Relaxed surfaces of Mn3FeOs4 (Amm2)

Miller indices refer to the conventional cell with roughly a = 4.3 Å, b = 5.4 Å, c = 9.1 Å. A slab's termination, or an adsorbate's site, needn't be the most stable one. Unless it was free, the lattice is the bulk crystal's, which may come from another functional.

A (100) slab (3 Fe, 9 Mn and 12 Os atoms, net moment 1.3 μB), relaxed in r2SCAN with the first 12 atoms held:
24
Lattice="5.2715 0 0 -2.4303 4.6779 0 0 0 25.1131" pbc="T T F"
Mn 2.737 1.539 5.777
Mn -1.112 3.877 5.81
Os 0.089 1.549 6.033
Os 1.507 3.885 6.033
Os -1.198 2.316 8.068
Fe 1.425 2.336 8.091
Mn -2.413 4.667 8.111
Os 0.234 4.673 8.068
Mn 2.775 1.517 10.233
Os 0.121 1.557 10.233
Mn -1.083 3.86 10.233
Os 1.516 3.853 10.233
Mn 5.233 0.023 12.348
Os -1.213 2.342 12.357
Fe 1.375 2.367 12.367
Os 0.204 4.674 12.357
Os 0.098 1.545 14.535
Mn 2.739 1.538 14.491
Mn -1.107 3.874 14.513
Os 1.515 3.878 14.535
Os -1.196 2.313 16.573
Fe 1.421 2.339 16.596
Os 0.237 4.673 16.573
Mn -2.416 4.669 16.799

A (100) slab with N added as an adsorbate (9 Fe, 27 Mn, 1 N and 36 Os atoms, net moment 2.8 μB), relaxed in r2SCAN with the first 36 atoms held:
73
Lattice="-7.7019 4.6779 0 -0.4108 -9.3558 0 0 0 25.1131" pbc="T T F"
Mn -1.523 -5.478 5.81
Mn -5.375 -3.139 5.777
Mn -3.953 -0.801 5.81
Mn -7.806 1.539 5.777
Mn -2.534 1.539 5.777
Mn -6.384 3.877 5.81
Os -4.175 -5.471 6.033
Os -8.024 -3.129 6.033
Os -2.753 -3.129 6.033
Os -6.605 -0.793 6.033
Os -1.334 -0.793 6.033
Os -5.183 1.549 6.033
Os -1.609 -7.04 8.068
Os -5.448 -4.682 8.068
Mn -2.824 -4.689 8.111
Os -4.039 -2.362 8.068
Fe -6.687 -2.342 8.091
Fe -1.416 -2.342 8.091
Os -7.879 -0.004 8.068
Mn -5.254 -0.011 8.111
Os -2.607 -0.004 8.068
Os -6.47 2.316 8.068
Fe -3.846 2.336 8.091
Mn -7.684 4.667 8.111
Os -4.167 -5.503 10.233
Mn -1.494 -5.496 10.233
Mn -5.338 -3.161 10.233
Os -7.992 -3.121 10.233
Os -2.72 -3.121 10.233
Os -6.597 -0.825 10.233
Mn -3.924 -0.818 10.233
Os -1.326 -0.825 10.233
Mn -7.769 1.517 10.233
Mn -2.497 1.517 10.233
Os -5.151 1.557 10.233
Mn -6.355 3.86 10.233
Mn -0.447 -9.328 12.346
Mn -5.312 0.019 12.346
Fe -4.309 -6.987 12.37
Os -1.627 -7.016 12.364
Os -5.476 -4.68 12.355
Mn -2.877 -4.656 12.352
Os -0.207 -4.678 12.364
Fe -6.74 -2.31 12.359
Os -4.054 -2.339 12.355
Fe -1.469 -2.311 12.37
Os -2.638 -0.001 12.354
Os -6.487 2.341 12.354
Os -4.166 -5.471 14.54
Mn -1.508 -5.488 14.516
Os -8.02 -3.138 14.544
Mn -5.379 -3.136 14.481
Os -2.748 -3.137 14.54
Os -6.596 -0.793 14.544
Mn -3.951 -0.803 14.502
Os -1.329 -0.792 14.525
Mn -7.811 1.543 14.486
Os -5.181 1.544 14.525
Mn -2.54 1.541 14.486
Mn -6.381 3.876 14.502
Os -1.676 -7.127 16.63
Os -5.462 -4.67 16.568
Fe -6.671 -2.352 16.585
Os -4.057 -2.356 16.568
Fe -1.446 -2.286 16.589
Os -2.637 -0.025 16.563
Os -7.833 0.095 16.63
Fe -3.91 2.337 16.589
Os -6.465 2.351 16.563
Mn -2.894 -4.646 16.829
Mn -5.265 0.002 16.781
Mn -7.701 4.671 16.781
N -1.437 -5.531 17.656

A (100) slab with N added as an adsorbate (9 Fe, 27 Mn, 1 N and 36 Os atoms, net moment 3.8 μB), relaxed in r2SCAN with the first 36 atoms held:
73
Lattice="-7.7019 4.6779 0 -0.4108 -9.3558 0 0 0 25.1131" pbc="T T F"
Mn -1.523 -5.478 5.81
Mn -5.375 -3.139 5.777
Mn -3.953 -0.801 5.81
Mn -7.806 1.539 5.777
Mn -2.534 1.539 5.777
Mn -6.384 3.877 5.81
Os -4.175 -5.471 6.033
Os -8.024 -3.129 6.033
Os -2.753 -3.129 6.033
Os -6.605 -0.793 6.033
Os -1.334 -0.793 6.033
Os -5.183 1.549 6.033
Os -1.609 -7.04 8.068
Os -5.448 -4.682 8.068
Mn -2.824 -4.689 8.111
Os -4.039 -2.362 8.068
Fe -6.687 -2.342 8.091
Fe -1.416 -2.342 8.091
Os -7.879 -0.004 8.068
Mn -5.254 -0.011 8.111
Os -2.607 -0.004 8.068
Os -6.47 2.316 8.068
Fe -3.846 2.336 8.091
Mn -7.684 4.667 8.111
Os -4.167 -5.503 10.233
Mn -1.494 -5.496 10.233
Mn -5.338 -3.161 10.233
Os -7.992 -3.121 10.233
Os -2.72 -3.121 10.233
Os -6.597 -0.825 10.233
Mn -3.924 -0.818 10.233
Os -1.326 -0.825 10.233
Mn -7.769 1.517 10.233
Mn -2.497 1.517 10.233
Os -5.151 1.557 10.233
Mn -6.355 3.86 10.233
Mn -0.452 -9.328 12.361
Os -1.626 -7.011 12.35
Os -5.482 -4.681 12.35
Mn -2.884 -4.654 12.361
Os -0.213 -4.681 12.359
Fe -6.734 -2.312 12.363
Os -4.051 -2.338 12.356
Fe -1.464 -2.313 12.366
Mn -5.315 0.026 12.352
Os -2.634 -0.005 12.356
Os -6.488 2.347 12.359
Fe -3.894 2.364 12.363
Mn -2.933 -7.818 14.486
Os -4.179 -5.49 14.53
Mn -1.521 -5.478 14.508
Os -8.009 -3.116 14.53
Mn -5.369 -3.149 14.486
Os -2.728 -3.116 14.545
Os -6.603 -0.82 14.534
Mn -3.956 -0.799 14.489
Os -1.334 -0.82 14.545
Mn -7.78 1.524 14.505
Os -5.157 1.56 14.534
Mn -6.384 3.875 14.508
Fe -4.258 -7.014 16.597
Os -1.646 -7.037 16.576
Os -0.23 -4.793 16.637
Os -5.468 -4.651 16.576
Fe -6.693 -2.343 16.597
Os -4.041 -2.334 16.563
Os -2.634 -0.016 16.563
Os -6.396 2.414 16.637
Mn -0.424 -9.293 16.737
Mn -2.903 -4.695 16.737
Fe -1.497 -2.293 16.722
Mn -5.245 -0.016 16.71
N -7.799 1.535 17.599

A (100) slab (9 Fe, 27 Mn and 36 Os atoms, net moment 4.2 μB), relaxed in r2SCAN with the first 36 atoms held:
72
Lattice="-7.7019 4.6779 0 -0.4108 -9.3558 0 0 0 25.1131" pbc="T T F"
Mn -2.82 -4.691 5.795
Mn -5.25 -0.013 5.795
Mn -7.681 4.665 5.795
Os -1.598 -7.046 6.02
Os -5.438 -4.689 6.02
Os -4.028 -2.368 6.02
Fe -6.682 -2.345 5.997
Fe -1.411 -2.345 5.997
Os -7.869 -0.012 6.02
Os -2.597 -0.012 6.02
Os -6.459 2.31 6.02
Fe -3.841 2.333 5.997
Os -4.158 -5.487 8.06
Mn -1.506 -5.489 8.083
Os -8.002 -3.137 8.06
Mn -5.363 -3.146 8.1
Os -2.731 -3.137 8.06
Os -6.588 -0.809 8.06
Mn -3.936 -0.811 8.083
Os -1.317 -0.809 8.06
Mn -7.793 1.531 8.1
Os -5.161 1.541 8.06
Mn -2.521 1.531 8.1
Mn -6.366 3.867 8.083
Os -1.616 -7.026 10.233
Os -5.465 -4.683 10.233
Mn -2.864 -4.664 10.233
Fe -6.725 -2.319 10.233
Os -4.046 -2.348 10.233
Fe -1.453 -2.319 10.233
Os -7.895 -0.005 10.233
Mn -5.294 0.014 10.233
Os -2.623 -0.005 10.233
Mn -0.023 0.014 10.233
Os -6.477 2.33 10.233
Fe -3.884 2.359 10.233
Mn -5.329 -3.167 12.342
Mn -7.759 1.511 12.342
Mn -2.487 1.511 12.342
Os -4.156 -5.506 12.358
Mn -1.474 -5.508 12.365
Os -7.984 -3.129 12.358
Os -2.712 -3.129 12.358
Os -6.586 -0.828 12.358
Mn -3.904 -0.83 12.365
Os -1.315 -0.828 12.358
Os -5.143 1.549 12.358
Mn -6.335 3.848 12.365
Os -1.61 -7.054 14.525
Os -5.437 -4.675 14.524
Mn -2.811 -4.696 14.48
Os -4.041 -2.376 14.524
Fe -6.69 -2.34 14.497
Fe -1.418 -2.34 14.497
Os -7.867 0.003 14.524
Mn -5.242 -0.018 14.48
Os -2.596 0.003 14.525
Os -6.471 2.302 14.524
Fe -3.849 2.338 14.497
Mn -7.672 4.66 14.48
Os -4.164 -5.471 16.555
Os -8.019 -3.138 16.555
Os -2.747 -3.138 16.555
Os -6.594 -0.793 16.555
Os -1.323 -0.793 16.555
Os -5.177 1.539 16.555
Mn -1.51 -5.486 16.768
Mn -5.372 -3.14 16.82
Mn -3.941 -0.809 16.768
Mn -7.803 1.537 16.82
Mn -2.532 1.538 16.82
Mn -6.371 3.869 16.768

A (100) slab with O added as an adsorbate (9 Fe, 27 Mn, 1 O and 36 Os atoms, net moment 2.7 μB), relaxed in r2SCAN with the first 36 atoms held:
73
Lattice="-7.7019 4.6779 0 -0.4108 -9.3558 0 0 0 25.1131" pbc="T T F"
Mn -1.523 -5.478 5.81
Mn -5.375 -3.139 5.777
Mn -3.953 -0.801 5.81
Mn -7.806 1.539 5.777
Mn -2.534 1.539 5.777
Mn -6.384 3.877 5.81
Os -4.175 -5.471 6.033
Os -8.024 -3.129 6.033
Os -2.753 -3.129 6.033
Os -6.605 -0.793 6.033
Os -1.334 -0.793 6.033
Os -5.183 1.549 6.033
Os -1.609 -7.04 8.068
Os -5.448 -4.682 8.068
Mn -2.824 -4.689 8.111
Os -4.039 -2.362 8.068
Fe -6.687 -2.342 8.091
Fe -1.416 -2.342 8.091
Os -7.879 -0.004 8.068
Mn -5.254 -0.011 8.111
Os -2.607 -0.004 8.068
Os -6.47 2.316 8.068
Fe -3.846 2.336 8.091
Mn -7.684 4.667 8.111
Os -4.167 -5.503 10.233
Mn -1.494 -5.496 10.233
Mn -5.338 -3.161 10.233
Os -7.992 -3.121 10.233
Os -2.72 -3.121 10.233
Os -6.597 -0.825 10.233
Mn -3.924 -0.818 10.233
Os -1.326 -0.825 10.233
Mn -7.769 1.517 10.233
Mn -2.497 1.517 10.233
Os -5.151 1.557 10.233
Mn -6.355 3.86 10.233
Mn -0.447 -9.326 12.348
Mn -2.879 -4.655 12.348
Mn -5.314 0.018 12.348
Os -1.628 -7.014 12.362
Os -5.478 -4.68 12.355
Os -0.209 -4.678 12.362
Fe -6.744 -2.308 12.358
Os -4.055 -2.337 12.355
Fe -1.471 -2.309 12.372
Os -2.639 0.002 12.353
Os -6.49 2.341 12.353
Fe -3.901 2.37 12.372
Mn -2.956 -7.805 14.493
Os -4.171 -5.462 14.541
Mn -1.514 -5.484 14.515
Mn -5.391 -3.129 14.475
Os -2.758 -3.136 14.541
Mn -3.95 -0.799 14.504
Os -1.33 -0.789 14.52
Mn -7.821 1.544 14.493
Os -5.184 1.544 14.52
Mn -6.383 3.873 14.504
Os -8.031 -3.129 14.55
Os -6.608 -0.786 14.55
Os -1.677 -7.122 16.63
Os -5.461 -4.656 16.564
Os -4.068 -2.363 16.564
Fe -6.688 -2.341 16.584
Fe -1.465 -2.27 16.588
Os -2.625 0.016 16.563
Os -7.837 0.094 16.63
Os -6.496 2.323 16.563
Fe -3.933 2.347 16.588
Mn -2.881 -4.654 16.842
Mn -5.269 0.001 16.778
Mn 0 -0.002 16.778
O -1.477 -5.506 17.805

A (100) slab with O added as an adsorbate (9 Fe, 27 Mn, 1 O and 36 Os atoms, net moment 3.7 μB), relaxed in r2SCAN with the first 36 atoms held:
73
Lattice="-7.7019 4.6779 0 -0.4108 -9.3558 0 0 0 25.1131" pbc="T T F"
Mn -2.82 -4.691 5.795
Mn -5.25 -0.013 5.795
Mn -7.681 4.665 5.795
Os -1.598 -7.046 6.02
Os -5.438 -4.689 6.02
Os -4.028 -2.368 6.02
Fe -6.682 -2.345 5.997
Fe -1.411 -2.345 5.997
Os -7.869 -0.012 6.02
Os -2.597 -0.012 6.02
Os -6.459 2.31 6.02
Fe -3.841 2.333 5.997
Os -4.158 -5.487 8.06
Mn -1.506 -5.489 8.083
Os -8.002 -3.137 8.06
Mn -5.363 -3.146 8.1
Os -2.731 -3.137 8.06
Os -6.588 -0.809 8.06
Mn -3.936 -0.811 8.083
Os -1.317 -0.809 8.06
Mn -7.793 1.531 8.1
Os -5.161 1.541 8.06
Mn -2.521 1.531 8.1
Mn -6.366 3.867 8.083
Os -1.616 -7.026 10.233
Os -5.465 -4.683 10.233
Mn -2.864 -4.664 10.233
Fe -6.725 -2.319 10.233
Os -4.046 -2.348 10.233
Fe -1.453 -2.319 10.233
Os -7.895 -0.005 10.233
Mn -5.294 0.014 10.233
Os -2.623 -0.005 10.233
Mn -0.023 0.014 10.233
Os -6.477 2.33 10.233
Fe -3.884 2.359 10.233
Mn -2.886 -7.845 12.352
Os -4.155 -5.509 12.357
Mn -1.473 -5.515 12.366
Mn -5.324 -3.167 12.351
Os -7.975 -3.133 12.359
Os -2.712 -3.132 12.355
Os -6.582 -0.833 12.355
Mn -3.898 -0.827 12.368
Os -1.309 -0.83 12.353
Mn -7.755 1.503 12.351
Os -5.136 1.552 12.353
Mn -6.336 3.845 12.366
Os -1.586 -7.057 14.504
Mn -8.093 -4.68 14.498
Os -5.45 -4.679 14.528
Mn -2.81 -4.7 14.474
Os -4.034 -2.367 14.524
Fe -6.699 -2.348 14.511
Fe -1.407 -2.338 14.485
Os -7.877 -0.01 14.527
Mn -5.248 -0.015 14.471
Os -2.596 0.002 14.534
Os -6.464 2.309 14.519
Fe -3.837 2.329 14.494
Os -4.171 -5.471 16.535
Os -2.721 -3.16 16.54
Os -1.317 -0.882 16.539
Os -6.518 -0.771 16.536
Os -5.147 1.528 16.544
Os -7.941 -3.16 16.626
Mn -6.369 3.854 16.74
Mn -1.483 -5.48 16.807
Mn -5.339 -3.144 16.775
Mn -3.901 -0.826 16.778
Mn -7.759 1.507 16.797
Mn -2.518 1.504 16.832
O -1.522 -7.074 17.887
